Relaxed structures: P-6m2 ZrTe(10-11) on P63/mmc InSe(0001)

5 cells of ZrTe(10-11) on 7 of InSe(0001), with [1-543] along [5-4-10]; the film is strained by +4.9% and −2.5% in the plane and +0.2% along its normal. The learned potential PET-MAD placed the film on the substrate, for up to three pairs of terminations. DFT then relaxed up to 6 Å on each side of the interface, with the rest of the substrate held and the rest of the film rigid, and the same atoms of each slab alone.

The interface (42 In, 42 Se, 25 Te and 25 Zr atoms), relaxed in r2SCAN+rVV10:
134
Lattice="-2.0128 10.4589 0 -8.0513 -6.9726 0 0 0 50.4" pbc="T T F"
Se -8.045 -4.643 7.654
Se -6.032 -1.156 7.654
Se -2.006 -1.156 7.654
Se -8.045 2.33 7.654
Se -4.019 2.33 7.654
Se -6.032 5.816 7.654
Se -2.006 5.816 7.654
In -8.045 -2.317 8.923
In -4.02 -2.317 8.923
In -6.033 1.17 8.923
In -2.007 1.17 8.923
In -8.045 4.656 8.923
In -4.02 4.656 8.923
In -2.007 8.142 8.923
In -8.051 -2.324 11.721
In -4.026 -2.324 11.721
In -6.038 1.162 11.721
In -2.013 1.162 11.721
In -8.051 4.648 11.721
In -4.026 4.648 11.721
In -2.013 8.135 11.721
Se -8.051 -4.648 12.988
Se -6.038 -1.162 12.988
Se -2.013 -1.162 12.988
Se -8.051 2.324 12.988
Se -4.026 2.324 12.988
Se -6.038 5.811 12.988
Se -2.013 5.811 12.988
Se -8.051 -2.324 16.117
Se -4.026 -2.324 16.117
Se -6.038 1.162 16.117
Se -2.013 1.162 16.117
Se -8.051 4.648 16.117
Se -4.026 4.648 16.117
Se -2.013 8.135 16.117
In -8.051 -4.648 17.385
In -6.038 -1.162 17.385
In -2.013 -1.162 17.385
In -8.051 2.324 17.385
In -4.026 2.324 17.385
In -6.038 5.811 17.385
In -2.013 5.811 17.385
In -8.051 -4.648 20.176
In -6.038 -1.162 20.176
In -2.013 -1.162 20.176
In -8.051 2.324 20.176
In -4.026 2.324 20.176
In -6.038 5.811 20.176
In -2.013 5.811 20.176
Se -8.051 -2.324 21.444
Se -4.026 -2.324 21.444
Se -6.038 1.162 21.444
Se -2.013 1.162 21.444
Se -8.051 4.648 21.444
Se -4.026 4.648 21.444
Se -2.013 8.135 21.444
Se -8.051 -4.648 24.573
Se -6.038 -1.162 24.573
Se -2.013 -1.162 24.573
Se -8.051 2.324 24.573
Se -4.026 2.324 24.573
Se -6.038 5.811 24.573
Se -2.013 5.811 24.573
In -8.06 -2.296 25.737
In -8.064 4.641 25.712
In -4.009 -2.304 25.802
In -5.977 1.183 25.839
In -2.056 1.104 25.928
In -2.075 8.097 25.87
In -4.018 4.617 26.066
In -8.205 -2.805 28.431
In -7.582 4.97 28.438
In -3.752 -1.756 28.596
In -9.465 0.972 28.619
In -6.699 0.997 28.55
In -1.949 1.925 28.669
In -3.925 4.211 29.16
Se -6.255 -1.392 29.628
Se -5.724 6.277 29.696
Se -3.767 0.731 30.228
Se -6.628 3.131 30.238
Se -1.602 5.616 30.228
Se -3.391 8.815 30.156
Se -7.278 -4.691 30.338
Zr -7.569 -2.354 31.977
Zr -7.158 5.25 32.039
Zr -4.728 2.534 32.095
Zr -2.305 -0.255 32.242
Zr -1.992 7.423 32.18
Te -4.541 -2.216 32.546
Te -7.011 0.566 32.544
Te -1.76 2.696 32.547
Te -9.383 3.333 32.633
Te -4.169 5.436 32.599
Zr -8.067 -5.224 34.677
Zr -5.231 -0.356 34.654
Zr -7.632 2.415 34.696
Zr -2.414 4.528 34.686
Zr -4.831 7.326 34.67
Te -7.504 -2.323 35.001
Te -4.685 2.552 35.043
Te -7.111 5.34 35.022
Te -2.281 -0.228 35.105
Te -1.877 7.431 35.074
Zr -5.726 -3.22 37.172
Zr -8.141 -0.431 37.172
Zr -2.908 1.661 37.172
Zr -5.323 4.45 37.172
Zr -2.505 9.33 37.172
Te -8.012 -5.2 37.571
Te -5.194 -0.319 37.571
Te -7.61 2.47 37.571
Te -2.376 4.562 37.571
Te -4.792 7.351 37.571
Zr -8.648 -3.309 39.759
Zr -3.415 -1.217 39.759
Zr -5.83 1.572 39.759
Zr -8.245 4.361 39.759
Zr -3.012 6.453 39.759
Te -5.681 -3.179 40.055
Te -8.096 -0.39 40.055
Te -2.863 1.702 40.055
Te -5.278 4.491 40.055
Te -2.46 9.371 40.055
Zr -6.088 -1.09 41.989
Zr -0.855 1.002 41.989
Zr -8.504 1.699 41.989
Zr -3.271 3.791 41.989
Zr -5.686 6.58 41.989
Te -8.512 -3.185 42.72
Te -3.279 -1.094 42.72
Te -5.694 1.695 42.72
Te -8.11 4.484 42.72
Te -2.876 6.576 42.72

The strained slab of P-6m2 ZrTe(10-11) alone (25 Te and 25 Zr atoms), relaxed in r2SCAN+rVV10:
50
Lattice="-2.0128 10.4589 0 -8.0513 -6.9726 0 0 0 24" pbc="T T F"
Te -4.91 -2.546 6.733
Te -7.326 0.243 6.733
Te -2.092 2.335 6.733
Te -9.741 3.032 6.733
Te -4.508 5.124 6.733
Zr -7.908 -2.706 6.949
Zr -2.674 -0.614 6.949
Zr -5.089 2.174 6.949
Zr -7.505 4.963 6.949
Zr -2.271 7.055 6.949
Zr -8.11 -5.312 8.968
Zr -5.292 -0.432 8.968
Zr -7.707 2.357 8.968
Zr -2.474 4.449 8.968
Zr -4.889 7.238 8.968
Te -7.538 -2.378 9.639
Te -2.305 -0.286 9.639
Te -4.72 2.503 9.639
Te -7.136 5.292 9.639
Te -1.902 7.384 9.639
Zr -5.734 -3.259 11.665
Zr -8.149 -0.47 11.665
Zr -2.916 1.622 11.665
Zr -5.332 4.411 11.665
Zr -2.514 9.292 11.665
Te -8.021 -5.239 12.064
Te -5.203 -0.358 12.064
Te -7.618 2.431 12.064
Te -2.385 4.523 12.064
Te -4.8 7.312 12.064
Zr -8.656 -3.347 14.252
Zr -3.423 -1.256 14.252
Zr -5.838 1.533 14.252
Zr -8.254 4.322 14.252
Zr -3.021 6.414 14.252
Te -5.689 -3.218 14.549
Te -8.105 -0.429 14.549
Te -2.871 1.663 14.549
Te -5.287 4.452 14.549
Te -2.469 9.333 14.549
Zr -6.097 -1.129 16.482
Zr -0.864 0.963 16.482
Zr -8.512 1.66 16.482
Zr -3.279 3.752 16.482
Zr -5.694 6.541 16.482
Te -8.521 -3.224 17.213
Te -3.288 -1.132 17.213
Te -5.703 1.657 17.213
Te -8.118 4.446 17.213
Te -2.885 6.538 17.213
